Relaxed structures: Fm-3m LuS(100) on Pm-3m SrTiO3(100)

1 cell of LuS(100) on 1 of SrTiO3(100), with [01-1] along [010]; the film is strained by +3.4% and +3.4% in the plane and −0.7% along its normal. The learned potential PET-MAD placed the film on the substrate, for up to three pairs of terminations. DFT then relaxed up to 6 Å on each side of the interface, with the rest of the substrate held and the rest of the film rigid, and the same atoms of each slab alone.

The strained slab of Fm-3m LuS(100) alone (5 Lu and 5 S atoms), relaxed in r2SCAN+rVV10:
10
Lattice="3.902 0 0 0 3.902 0 0 0 24" pbc="T T F"
S 1.961 1.951 6.565
Lu 0.01 0 6.889
Lu 1.96 1.952 9.315
S 0.009 0.001 9.399
Lu 0.009 0.001 12.001
S 1.96 1.952 12.001
S 0.01 0.003 14.626
Lu 1.961 1.953 14.682
Lu 0.012 3.9 17.174
S 1.964 1.951 17.455

The interface (5 Lu, 15 O, 5 S, 5 Sr and 5 Ti atoms), relaxed in r2SCAN+rVV10:
35
Lattice="3.902 0 0 0 3.902 0 0 0 44.8" pbc="T T F"
O 1.989 0.035 6.989
O 0.046 1.979 6.995
Ti 1.89 1.905 7.083
Sr 3.867 3.886 8.823
O 1.97 1.957 8.923
O 1.979 0.001 10.874
Ti 1.908 1.948 10.891
O 0.022 1.952 10.873
Sr 0 0 12.813
O 1.951 1.951 12.813
O 1.951 0 14.764
O 0 1.951 14.764
Ti 1.951 1.951 14.764
Sr 0 0 16.715
O 1.951 1.951 16.715
O 1.951 0 18.666
O 0 1.951 18.666
Ti 1.951 1.951 18.666
Sr 0 0.001 20.543
O 1.952 1.951 20.662
Ti 1.953 1.951 22.541
O 1.954 0 22.634
O 0.002 1.951 22.634
Sr 0.002 0 24.252
O 1.954 1.951 24.794
Lu 1.955 1.952 26.865
S 0.004 0.001 27.099
S 1.956 1.952 29.653
Lu 0.005 0.001 29.776
S 0.006 0.002 32.358
Lu 1.958 1.953 32.358
Lu 0.007 0.003 35.039
S 1.958 1.955 34.983
Lu 1.961 1.95 37.531
S 0.011 0.001 37.812
